Relaxed structures from a DFT study of these cases:
- tricarbonyl(trimethylenemethane)ruthenium adsorbed on a full inhibitor layer of bis(dimethylamino)dimethylsilane (bound by SiMe2(NMe2)2 + H* → SiC4H12N* + C2H7N; 1.7 per nm²) on amorphous HfO2 with 6.7 OH per nm²
- the reaction Ru(tmm)(CO)3 → Ru(tmm)(CO)2* + CO (Ru(tmm)(CO)3 = tricarbonyl(trimethylenemethane)ruthenium) at a full inhibitor layer of bis(dimethylamino)dimethylsilane (bound by SiMe2(NMe2)2 + H* → SiC4H12N* + C2H7N; 1.7 per nm²) on amorphous HfO2 with 6.7 OH per nm²
- the reaction O-H* + Ru(tmm)(CO)3 → O-Ru(CO)3(tmm·H)* (Ru(tmm)(CO)3 = tricarbonyl(trimethylenemethane)ruthenium) at a full inhibitor layer of bis(dimethylamino)dimethylsilane (bound by SiMe2(NMe2)2 + H* → SiC4H12N* + C2H7N; 1.7 per nm²) on amorphous HfO2 with 6.7 OH per nm²
- the reaction [C4H12NSi]* + Ru(tmm)(CO)3 → [C4H12NSi]Ru(tmm)(CO)2* + CO (Ru(tmm)(CO)3 = tricarbonyl(trimethylenemethane)ruthenium) at a full inhibitor layer of bis(dimethylamino)dimethylsilane (bound by SiMe2(NMe2)2 + H* → SiC4H12N* + C2H7N; 1.7 per nm²) on amorphous HfO2 with 6.7 OH per nm²
- tricarbonyl(trimethylenemethane)ruthenium adsorbed on a full inhibitor layer of bis(dimethylamino)dimethylsilane (bound by SiMe2(NMe2)2 + H* → SiC4H12N* + C2H7N; 1.7 per nm²), less one molecule per cell, on amorphous HfO2 with 6.7 OH per nm²
- the reaction O-H* + Ru(tmm)(CO)3 → O-Ru(CO)3(tmm·H)* (Ru(tmm)(CO)3 = tricarbonyl(trimethylenemethane)ruthenium) at a full inhibitor layer of bis(dimethylamino)dimethylsilane (bound by SiMe2(NMe2)2 + H* → SiC4H12N* + C2H7N; 1.7 per nm²), less one molecule per cell, on amorphous HfO2 with 6.7 OH per nm²
- the reaction Ru(tmm)(CO)3 → Ru(tmm)(CO)2* + CO (Ru(tmm)(CO)3 = tricarbonyl(trimethylenemethane)ruthenium) at a full inhibitor layer of bis(dimethylamino)dimethylsilane (bound by SiMe2(NMe2)2 + H* → SiC4H12N* + C2H7N; 1.7 per nm²), less one molecule per cell, on amorphous HfO2 with 6.7 OH per nm²
- the reaction [C4H12NSi]* + Ru(tmm)(CO)3 → [C4H12NSi]Ru(tmm)(CO)2* + CO (Ru(tmm)(CO)3 = tricarbonyl(trimethylenemethane)ruthenium) at a full inhibitor layer of bis(dimethylamino)dimethylsilane (bound by SiMe2(NMe2)2 + H* → SiC4H12N* + C2H7N; 1.7 per nm²), less one molecule per cell, on amorphous HfO2 with 6.7 OH per nm²

They can include metastable forms and reference structures, such as a clean host or a free molecule. Learned potentials proposed many of the starting structures, and made any amorphous part.

A slab (C14H42Hf28N2O65RuSi2), relaxed in r2SCAN+rVV10 with the first 49 atoms held:
154
Lattice="11.0452 0 0 -0.3012 10.8186 0 0 0 35" pbc="T T F"
H 3.936 6.808 6
O 4.147 7.473 6.655
H 0.503 1.544 7.021
H 2.618 3.776 7.005
O 1.034 0.885 7.479
O 1.971 3.436 7.627
H 6.892 8.544 7.691
O 1.544 9.102 7.869
O 9.528 8.735 8.066
Hf 3.057 7.979 8.209
H 4.377 10.627 8.22
O 2.018 6.307 8.3
O 4.565 9.685 8.311
O 6.901 8.257 8.61
Hf -0.088 9.996 8.559
O 10.165 4.413 8.75
Hf 2.333 1.742 8.914
O 4.261 1.958 8.916
Hf 1.026 4.792 8.981
H 6.879 6.044 8.958
O 9.872 0.572 9.287
O 6.962 5.309 9.578
O 7.571 2.533 9.751
Hf 8.725 8.243 9.782
O 1.72 0.124 9.932
Hf 5.617 9.168 10.042
O 1.548 3.061 10.13
Hf 8.717 4.309 10.109
O 3.958 7.954 10.117
Hf 5.618 2.347 10.356
O 9.403 6.454 10.389
O 10.53 9.066 10.431
O 5.564 0.263 10.567
Hf 8.797 1.012 10.78
O 7.66 9.826 10.836
O 0.983 5.385 10.872
O 5.046 4.194 10.951
O 6.887 7.56 10.973
O 9.74 2.813 11.216
Hf 6.206 5.764 11.69
O 1.466 8.172 11.661
Hf 0.733 10.249 11.7
Hf -0.152 6.857 11.828
Hf 0.517 3.438 11.92
O 7.726 4.499 11.956
O 4.279 2.079 12.061
O 6.846 1.814 12.203
Hf 3.387 7.977 12.179
O 5.192 9.052 12.168
O 9.958 0.166 12.265
O 0.986 1.48 12.347
O 4.175 6.111 12.336
O 2.798 10.173 12.544
Hf 5.148 0.299 12.635
O 10.297 5.033 12.599
Hf 7.388 8.709 12.738
Hf 4.032 3.994 12.781
O 9.412 8.099 12.777
O 2.087 3.878 13.165
O 6.751 6.887 13.463
O 6.681 10.464 13.493
Hf 7.478 3.13 13.614
O 5.776 4.255 13.621
O 0.459 9.914 13.727
O 0.386 6.868 13.911
Hf 10.793 1.064 13.996
O -0.063 3.152 14.238
O 3.046 8.117 14.234
O 8.863 1.731 14.257
O 4.411 0.189 14.522
Hf 10.225 5.155 14.585
Hf 10.167 8.593 14.739
O 8.281 4.697 14.802
O 7.962 8.777 14.813
Hf 2.261 10.08 14.759
H 5.769 4.897 14.941
O 3.21 5.181 15.034
Hf 7.919 0.136 15.139
O 1.573 1.218 15.102
O 6.572 1.882 15.122
Hf 1.881 3.311 15.147
O 3.876 2.828 15.241
Hf 7.409 6.712 15.361
Hf 1.966 6.802 15.36
O 9.639 10.524 15.398
O 9.449 6.846 15.605
O 0.76 5.056 15.818
O 1.014 8.613 15.824
O 5.86 5.349 15.854
Hf 4.932 1.334 16.1
O 6.239 10.674 16.678
O 6.503 7.813 16.796
O 3.146 10.582 16.757
Hf 4.184 4.72 16.858
H 6.162 9.708 16.857
O 3.012 6.563 17.14
H 1.603 4.428 17.244
O 2.285 3.723 17.327
H 5.884 7.341 17.366
H 7.833 4.582 17.457
H 0.615 0.139 17.562
O 4.955 2.839 17.56
H 3.042 7.286 17.833
H 0.369 9.265 17.992
H 7.908 6.26 18.064
H 10.888 1.976 18.157
C 0.707 10.254 18.298
Si 2.563 10.284 18.273
H 9.604 3.256 18.44
C 7.865 5.205 18.356
O -0.084 6.748 18.447
H 5.131 9.119 18.444
H 5.308 2.906 18.507
H 7.653 2.44 18.64
O 5.039 5.409 18.555
C 0.431 5.761 18.747
C 10.501 2.77 18.786
H 8.8 5.01 18.876
N 3.108 8.723 18.902
H 3.366 1.752 19.213
C 4.535 8.674 19.239
H 4.759 0.671 19.269
H 0.274 10.482 19.272
C 3.673 0.723 19.394
Si 6.351 4.993 19.421
H 4.843 7.634 19.365
Ru 1.075 4.141 19.46
C 7.269 2.339 19.655
H 6.894 1.315 19.765
N 6.184 3.287 19.889
H 1.28 8.249 19.862
H 1.388 1.345 19.966
C 2.342 8.31 20.086
C 10.8 2.734 20.182
H 4.755 9.211 20.173
H 3.465 0.488 20.442
H 8.102 2.463 20.356
H 2.687 7.331 20.411
C 1.003 2.163 20.547
H 9.651 4.544 20.643
C 2.334 4.869 20.642
H 6.797 7.064 20.678
C 10.535 3.969 20.889
C 6.505 6.046 20.948
H 2.486 9.002 20.932
H 5.213 2.01 21.25
C 5.571 3.041 21.195
H 4.724 3.703 21.354
O 2.99 5.25 21.514
H 5.569 6.102 21.507
H 1.327 2.222 21.579
H 7.275 5.653 21.619
H 10.848 4.036 21.924
H 6.288 3.194 22.014

A slab (C15H42Hf28N2O66RuSi2), relaxed in r2SCAN+rVV10 with the first 49 atoms held:
156
Lattice="11.0452 0 0 -0.3012 10.8186 0 0 0 35" pbc="T T F"
H 3.936 6.808 6
O 4.147 7.473 6.655
H 0.503 1.544 7.021
H 2.618 3.776 7.005
O 1.034 0.885 7.479
O 1.971 3.436 7.627
H 6.892 8.544 7.691
O 1.544 9.102 7.869
O 9.528 8.735 8.066
Hf 3.057 7.979 8.209
H 4.377 10.627 8.22
O 2.018 6.307 8.3
O 4.565 9.685 8.311
O 6.901 8.257 8.61
Hf -0.088 9.996 8.559
O 10.165 4.413 8.75
Hf 2.333 1.742 8.914
O 4.261 1.958 8.916
Hf 1.026 4.792 8.981
H 6.879 6.044 8.958
O 9.872 0.572 9.287
O 6.962 5.309 9.578
O 7.571 2.533 9.751
Hf 8.725 8.243 9.782
O 1.72 0.124 9.932
Hf 5.617 9.168 10.042
O 1.548 3.061 10.13
Hf 8.717 4.309 10.109
O 3.958 7.954 10.117
Hf 5.618 2.347 10.356
O 9.403 6.454 10.389
O 10.53 9.066 10.431
O 5.564 0.263 10.567
Hf 8.797 1.012 10.78
O 7.66 9.826 10.836
O 0.983 5.385 10.872
O 5.046 4.194 10.951
O 6.887 7.56 10.973
O 9.74 2.813 11.216
Hf 6.206 5.764 11.69
O 1.466 8.172 11.661
Hf 0.733 10.249 11.7
Hf -0.152 6.857 11.828
Hf 0.517 3.438 11.92
O 7.726 4.499 11.956
O 4.279 2.079 12.061
O 6.846 1.814 12.203
Hf 3.387 7.977 12.179
O 5.192 9.052 12.168
O 9.972 0.193 12.262
O 4.17 6.124 12.342
O 1.006 1.493 12.358
Hf 5.191 0.309 12.643
O 10.27 5.037 12.573
O 2.778 10.195 12.565
Hf 4.033 3.964 12.805
O 9.387 8.118 12.827
Hf 7.351 8.617 12.801
O 2.063 4.013 13.14
O 6.784 6.832 13.491
O 6.72 10.426 13.518
Hf 7.457 3.172 13.581
O 5.788 4.325 13.612
O 0.433 9.915 13.727
O 0.404 6.87 13.87
Hf 10.777 1.066 13.983
O -0.066 3.149 14.187
O 3.017 8.121 14.237
O 8.842 1.759 14.305
O 4.472 0.026 14.545
Hf 10.246 5.144 14.55
Hf 10.139 8.606 14.742
Hf 2.243 10.082 14.744
O 6.451 1.879 14.9
O 3.832 2.791 14.852
O 8.304 4.691 14.875
H 5.632 5.099 14.923
O 7.876 8.692 15.01
O 1.551 1.219 15.091
Hf 1.866 3.328 15.09
O 3.203 5.231 15.096
Hf 7.883 0.197 15.153
Hf 1.918 6.809 15.319
O 9.584 10.523 15.379
Hf 7.55 6.577 15.569
O 9.595 6.828 15.596
O 0.764 5.035 15.769
O 0.981 8.643 15.835
Hf 4.827 1.449 15.928
O 5.742 5.499 15.851
O 6.604 0.393 16.822
H 6.027 8.522 16.806
O 3.088 10.72 16.76
Hf 4.115 4.915 16.926
O 2.378 3.629 17.19
O 2.918 6.691 17.157
H 8.33 9.357 17.32
O 4.909 2.973 17.37
H 1.625 4.175 17.464
O 7.564 6.568 17.509
H 0.37 0.032 17.573
H 6.33 10.636 17.588
H 2.884 7.453 17.79
C 5.731 8.475 17.853
H 0.468 8.41 17.992
H 4.908 9.186 17.976
H 1.124 1.541 18.09
H 5.346 7.486 18.096
O 10.592 5.47 18.222
C 1.037 0.475 18.317
H 7.346 2.664 18.329
H 5.257 2.907 18.294
Si 2.435 10.542 18.26
H 7.134 4.423 18.4
C 8.126 9.299 18.382
C 9.838 6.266 18.532
O 4.666 5.401 18.813
C 6.837 8.844 18.799
N 2.348 8.861 18.829
C 0.998 8.31 18.937
C 7.226 3.519 19.008
H 8.687 9.992 19.001
H 3.942 1.638 19.212
H 1.072 7.249 19.19
H 0.583 0.37 19.307
Ru 8.373 7.258 19.27
H 4.909 0.185 19.402
C 3.89 0.579 19.445
H 8.142 3.577 19.604
H 2.736 3.227 19.703
H 0.43 8.807 19.73
N 6.046 3.326 19.861
H 3.245 7.43 20.082
C 3.072 8.512 20.051
C 6.64 8.52 20.147
H 4.037 9.007 20.089
Si 4.812 4.548 20.181
H 6.639 1.385 20.426
H 5.735 7.998 20.418
H 3.55 0.487 20.48
C 8.159 5.834 20.534
C 3.176 3.722 20.569
C 9.298 8.059 20.689
C 6.308 2.325 20.885
H 2.488 4.52 20.87
H 7.129 9.072 20.94
H 2.513 8.794 20.957
H 3.213 3.008 21.394
H 5.407 2.109 21.46
O 8.202 5.189 21.481
H 7.095 2.651 21.577
H 5.927 6.314 21.641
O 9.832 8.558 21.573
C 5.13 5.581 21.712
H 4.21 6.106 21.982
H 5.377 4.918 22.547

A slab (C8H36Hf28N2O63Si2), relaxed in r2SCAN+rVV10 with the first 49 atoms held:
139
Lattice="11.0452 0 0 -0.3012 10.8186 0 0 0 30" pbc="T T F"
H 3.936 6.808 6
O 4.147 7.473 6.655
H 0.503 1.544 7.021
H 2.618 3.776 7.005
O 1.034 0.885 7.479
O 1.971 3.436 7.627
H 6.892 8.544 7.691
O 1.544 9.102 7.87
O 9.528 8.735 8.066
Hf 3.057 7.979 8.209
H 4.377 10.627 8.22
O 2.018 6.307 8.3
O 4.565 9.685 8.312
O 6.901 8.257 8.61
Hf -0.088 9.996 8.559
O 10.165 4.413 8.75
Hf 2.333 1.742 8.914
O 4.261 1.958 8.916
Hf 1.026 4.792 8.981
H 6.879 6.044 8.958
O 9.872 0.572 9.287
O 6.962 5.309 9.578
O 7.571 2.533 9.751
Hf 8.725 8.243 9.782
O 1.72 0.124 9.932
Hf 5.617 9.168 10.042
O 1.548 3.061 10.13
Hf 8.717 4.309 10.109
O 3.958 7.954 10.117
Hf 5.618 2.347 10.356
O 9.403 6.454 10.389
O 10.53 9.066 10.431
O 5.564 0.263 10.567
Hf 8.797 1.012 10.78
O 7.66 9.826 10.836
O 0.983 5.385 10.872
O 5.046 4.194 10.951
O 6.887 7.56 10.973
O 9.74 2.813 11.216
Hf 6.206 5.764 11.69
O 1.466 8.172 11.661
Hf 0.733 10.249 11.7
Hf -0.152 6.857 11.828
Hf 0.517 3.438 11.92
O 7.726 4.499 11.956
O 4.279 2.079 12.061
O 6.846 1.814 12.203
Hf 3.387 7.977 12.179
O 5.192 9.052 12.168
O 9.967 0.171 12.264
O 4.178 6.117 12.342
O 0.995 1.487 12.351
O 2.79 10.184 12.548
Hf 5.151 0.298 12.632
O 10.293 5.039 12.598
Hf 7.384 8.702 12.74
Hf 4.037 3.972 12.812
O 9.409 8.101 12.791
O 2.075 3.956 13.151
O 6.748 6.896 13.466
O 6.695 10.464 13.485
Hf 7.491 3.143 13.595
O 5.804 4.289 13.608
O 0.458 9.911 13.732
O 0.386 6.876 13.915
Hf 10.795 1.066 13.996
O -0.057 3.156 14.224
O 3.021 8.121 14.239
O 8.868 1.739 14.268
O 4.447 0.099 14.529
Hf 10.24 5.158 14.584
Hf 10.161 8.602 14.744
O 8.294 4.712 14.815
O 7.946 8.772 14.836
Hf 2.257 10.083 14.764
H 5.788 4.921 14.906
O 3.874 2.802 14.992
O 3.233 5.222 15.05
Hf 7.908 0.148 15.135
O 1.569 1.222 15.095
O 6.561 1.886 15.064
Hf 1.883 3.322 15.124
Hf 7.443 6.718 15.371
Hf 1.943 6.802 15.361
O 9.627 10.526 15.395
O 9.48 6.849 15.628
O 0.764 5.047 15.825
O 5.871 5.378 15.826
O 1.004 8.624 15.857
Hf 4.894 1.401 16.013
O 6.24 10.771 16.71
O 3.116 10.719 16.772
Hf 4.201 4.824 16.851
O 6.724 7.658 16.995
H 6.137 9.844 16.991
O 2.428 3.607 17.208
O 2.975 6.595 17.17
O 5.029 2.932 17.427
H 1.708 4.173 17.521
H 7.662 4.591 17.544
H 8.137 2.901 17.617
H 6.146 7.159 17.589
H 0.116 9.96 17.745
H 3.018 7.392 17.768
H 0.728 0.866 17.906
H 5.726 3.049 18.159
C 7.961 3.795 18.227
Si 2.493 10.465 18.275
C 0.654 10.703 18.331
O 5.114 5.511 18.526
H 8.906 4.077 18.71
H 4.987 9.226 18.713
N 2.916 8.831 18.83
H 3.245 1.884 19.205
N 6.895 3.549 19.198
H 0.969 8.168 19.285
C 3.585 0.874 19.445
H 4.677 0.871 19.398
H 7.777 6.702 19.423
H 4.569 7.668 19.422
C 4.276 8.72 19.369
H 0.286 10.684 19.361
H 7.459 1.556 19.543
C 1.959 8.195 19.739
Si 6.02 4.984 19.765
H 2.272 7.163 19.933
C 7.255 2.471 20.112
C 7.226 6.307 20.281
H 4.364 9.16 20.373
H 3.297 0.65 20.477
H 8.155 2.704 20.698
H 6.706 7.148 20.747
H 1.889 8.707 20.711
H 6.437 2.265 20.801
H 4.314 3.594 20.898
H 7.949 5.924 21.006
C 4.939 4.445 21.181
H 4.273 5.267 21.458
H 5.51 4.169 22.071

A slab (C15H42Hf28N2O66RuSi2), relaxed in r2SCAN+rVV10 with the first 49 atoms held:
156
Lattice="11.0452 0 0 -0.3012 10.8186 0 0 0 35" pbc="T T F"
H 3.936 6.808 6
O 4.147 7.473 6.655
H 0.503 1.544 7.021
H 2.618 3.776 7.005
O 1.034 0.885 7.479
O 1.971 3.436 7.627
H 6.892 8.544 7.691
O 1.544 9.102 7.87
O 9.528 8.735 8.066
Hf 3.057 7.979 8.209
H 4.377 10.627 8.22
O 2.018 6.307 8.3
O 4.565 9.685 8.312
O 6.901 8.257 8.61
Hf -0.088 9.996 8.559
O 10.165 4.413 8.75
Hf 2.333 1.742 8.914
O 4.261 1.958 8.916
Hf 1.026 4.792 8.981
H 6.879 6.044 8.958
O 9.872 0.572 9.287
O 6.962 5.309 9.578
O 7.571 2.533 9.751
Hf 8.725 8.243 9.782
O 1.72 0.124 9.932
Hf 5.617 9.168 10.042
O 1.548 3.061 10.13
Hf 8.717 4.309 10.109
O 3.958 7.954 10.117
Hf 5.618 2.347 10.356
O 9.403 6.454 10.389
O 10.53 9.066 10.431
O 5.564 0.263 10.567
Hf 8.797 1.012 10.78
O 7.66 9.826 10.836
O 0.983 5.385 10.872
O 5.046 4.194 10.951
O 6.887 7.56 10.973
O 9.74 2.813 11.216
Hf 6.206 5.764 11.69
O 1.466 8.172 11.661
Hf 0.733 10.249 11.7
Hf -0.152 6.857 11.828
Hf 0.517 3.438 11.92
O 7.726 4.499 11.956
O 4.279 2.079 12.061
O 6.846 1.814 12.203
Hf 3.387 7.977 12.179
O 5.192 9.052 12.168
O 9.969 0.18 12.264
O 4.181 6.121 12.348
O 1.001 1.497 12.36
O 2.788 10.186 12.539
Hf 5.137 0.292 12.625
O 10.295 5.039 12.604
Hf 7.386 8.719 12.732
Hf 4.035 3.955 12.82
O 9.412 8.104 12.78
O 2.068 4.007 13.171
O 6.751 6.903 13.455
O 6.685 10.478 13.483
Hf 7.489 3.153 13.589
O 5.803 4.307 13.603
O 0.452 9.919 13.733
O 0.381 6.884 13.928
Hf 10.798 1.079 14.006
O -0.046 3.165 14.245
O 3.008 8.113 14.237
O 8.863 1.749 14.266
O 4.442 0.053 14.534
Hf 10.24 5.163 14.59
Hf 10.149 8.603 14.738
O 8.29 4.715 14.795
O 7.959 8.789 14.806
Hf 2.237 10.069 14.777
O 3.862 2.756 14.862
H 5.754 4.895 14.93
Hf 7.909 0.153 15.132
O 1.562 1.233 15.116
O 6.55 1.925 15.083
Hf 1.906 3.339 15.138
O 3.263 5.237 15.139
Hf 7.412 6.714 15.338
Hf 1.94 6.809 15.39
O 9.626 10.534 15.395
O 9.447 6.856 15.62
O 0.773 5.065 15.825
O 5.867 5.34 15.851
O 1.01 8.631 15.854
Hf 4.873 1.388 15.952
O 6.197 10.746 16.651
O 6.523 7.796 16.785
O 3.068 10.712 16.786
H 6.093 9.792 16.851
Hf 4.213 4.961 16.964
O 3.007 6.683 17.227
O 2.438 3.713 17.26
H 7.159 3.869 17.315
H 6.008 7.321 17.448
H 0.44 0.33 17.518
O 4.841 2.893 17.462
H 1.692 4.292 17.485
H 8.4 5.125 17.563
H 8.84 3.43 17.7
H 2.943 7.484 17.848
C 8.04 4.147 17.894
H 0.114 9.454 17.983
H 4.349 2.666 18.261
C 0.514 10.431 18.25
Si 2.366 10.428 18.253
H 4.929 9.239 18.429
O -0.111 6.532 18.473
O 5.338 5.508 18.569
H 0.518 2.84 18.72
H 8.198 7.219 18.828
N 2.905 8.852 18.872
H 10.041 1.896 19.099
H 2.827 1.887 19.218
H 6.253 2.69 19.249
C 10.426 5.761 19.17
C 4.324 8.813 19.23
H 0.138 10.721 19.234
N 7.752 4.202 19.348
C 10.749 2.655 19.412
H 4.63 7.774 19.373
C 3.273 0.916 19.458
H 4.364 1.003 19.492
H 7.897 2.097 19.482
H 6.773 7.989 19.486
C 7.463 7.158 19.631
Si 6.547 5.534 19.678
C 7.199 2.89 19.757
H 1.055 8.337 19.756
C 2.115 8.323 19.993
H 2.402 7.284 20.185
H 4.538 9.362 20.158
Ru 9.811 4.464 20.372
H 2.942 0.671 20.471
H 1.561 4.234 20.464
H 7.983 7.323 20.574
C -0.053 2.82 20.811
H 7.056 2.866 20.835
H 2.283 8.892 20.918
C 0.751 3.968 21.135
H 9.159 1.844 21.424
H 5.13 4.374 21.354
C 5.818 5.223 21.359
C 9.879 2.613 21.677
H 5.246 6.104 21.662
C 9.375 5.631 21.772
H 6.58 5.049 22.121
H 0.912 4.213 22.178
H 10 2.819 22.734
O 9.223 6.306 22.696
O 0.225 5.936 27.481
C 10.735 6.191 28.438

A slab (C14H42Hf28N2O65RuSi2), relaxed in r2SCAN+rVV10 with the first 49 atoms held:
154
Lattice="11.0452 0 0 -0.3012 10.8186 0 0 0 35" pbc="T T F"
H 3.936 6.808 6
O 4.147 7.473 6.655
H 0.503 1.544 7.021
H 2.618 3.776 7.005
O 1.034 0.885 7.479
O 1.971 3.436 7.627
H 6.892 8.544 7.691
O 1.544 9.102 7.869
O 9.528 8.735 8.066
Hf 3.057 7.979 8.209
H 4.377 10.627 8.22
O 2.018 6.307 8.3
O 4.565 9.685 8.311
O 6.901 8.257 8.61
Hf -0.088 9.996 8.559
O 10.165 4.413 8.75
Hf 2.333 1.742 8.914
O 4.261 1.958 8.916
Hf 1.026 4.792 8.981
H 6.879 6.044 8.958
O 9.872 0.572 9.287
O 6.962 5.309 9.578
O 7.571 2.533 9.751
Hf 8.725 8.243 9.782
O 1.72 0.124 9.932
Hf 5.617 9.168 10.042
O 1.548 3.061 10.13
Hf 8.717 4.309 10.109
O 3.958 7.954 10.117
Hf 5.618 2.347 10.356
O 9.403 6.454 10.389
O 10.53 9.066 10.431
O 5.564 0.263 10.567
Hf 8.797 1.012 10.78
O 7.66 9.826 10.836
O 0.983 5.385 10.872
O 5.046 4.194 10.951
O 6.887 7.56 10.973
O 9.74 2.813 11.216
Hf 6.206 5.764 11.69
O 1.466 8.172 11.661
Hf 0.733 10.249 11.7
Hf -0.152 6.857 11.828
Hf 0.517 3.438 11.92
O 7.726 4.499 11.956
O 4.279 2.079 12.061
O 6.846 1.814 12.203
Hf 3.387 7.977 12.179
O 5.192 9.052 12.168
O 9.97 0.18 12.264
O 4.181 6.122 12.349
O 1.001 1.497 12.361
O 2.787 10.186 12.54
Hf 5.139 0.293 12.625
O 10.295 5.039 12.604
Hf 7.386 8.719 12.733
Hf 4.035 3.954 12.822
O 9.412 8.104 12.78
O 2.067 4.008 13.171
O 6.751 6.904 13.456
O 6.685 10.478 13.483
Hf 7.49 3.154 13.589
O 5.804 4.308 13.603
O 0.452 9.919 13.733
O 0.381 6.884 13.927
Hf 10.798 1.079 14.007
O -0.045 3.165 14.246
O 3.009 8.113 14.237
O 8.863 1.75 14.267
O 4.444 0.052 14.534
Hf 10.24 5.164 14.59
Hf 10.149 8.603 14.738
O 8.291 4.716 14.796
O 7.959 8.789 14.807
Hf 2.238 10.07 14.776
O 3.861 2.755 14.857
H 5.753 4.897 14.93
Hf 7.91 0.154 15.132
O 1.563 1.232 15.116
O 6.551 1.925 15.083
Hf 1.906 3.34 15.138
O 3.263 5.234 15.138
Hf 7.413 6.714 15.339
Hf 1.941 6.809 15.389
O 9.626 10.534 15.395
O 9.448 6.856 15.62
O 0.773 5.066 15.825
Hf 4.872 1.388 15.95
O 5.867 5.342 15.852
O 1.011 8.63 15.853
O 6.198 10.748 16.652
O 6.53 7.794 16.792
O 3.068 10.711 16.785
H 6.095 9.795 16.854
Hf 4.212 4.963 16.965
O 3.008 6.684 17.225
O 2.437 3.715 17.26
H 7.149 3.863 17.308
H 0.438 0.314 17.52
O 4.835 2.892 17.46
H 1.691 4.294 17.484
H 6.02 7.32 17.459
H 8.39 5.115 17.567
H 8.829 3.419 17.686
H 2.948 7.489 17.846
C 8.03 4.134 17.888
H 0.121 9.437 17.982
H 4.334 2.665 18.253
C 0.516 10.415 18.251
Si 2.368 10.422 18.252
H 4.938 9.247 18.43
O -0.132 6.521 18.502
O 5.337 5.502 18.573
H 0.507 2.833 18.68
H 8.159 7.222 18.814
N 2.915 8.846 18.866
H 10.033 1.878 19.043
H 2.819 1.879 19.222
H 6.234 2.675 19.242
C 10.412 5.737 19.19
C 4.333 8.813 19.227
H 0.14 10.701 19.236
N 7.743 4.177 19.343
H 7.876 2.07 19.448
C 10.74 2.633 19.37
H 4.644 7.774 19.364
C 3.271 0.909 19.458
H 4.361 1.002 19.489
C 7.465 7.132 19.649
H 6.767 7.966 19.565
C 7.186 2.863 19.741
Si 6.545 5.512 19.684
H 1.067 8.312 19.744
C 2.126 8.312 19.986
H 2.426 7.278 20.183
H 4.541 9.357 20.159
Ru 9.802 4.417 20.37
H 2.944 0.661 20.472
H 1.552 4.191 20.454
H 8.028 7.27 20.571
C -0.059 2.767 20.771
H 7.055 2.826 20.82
H 2.283 8.887 20.91
C 0.744 3.908 21.12
H 5.123 4.34 21.345
H 9.157 1.772 21.365
C 5.811 5.188 21.361
C 9.875 2.538 21.634
H 5.239 6.067 21.671
C 9.361 5.55 21.798
H 6.57 5.005 22.124
H 0.905 4.13 22.168
H 9.996 2.721 22.695
O 9.205 6.2 22.739
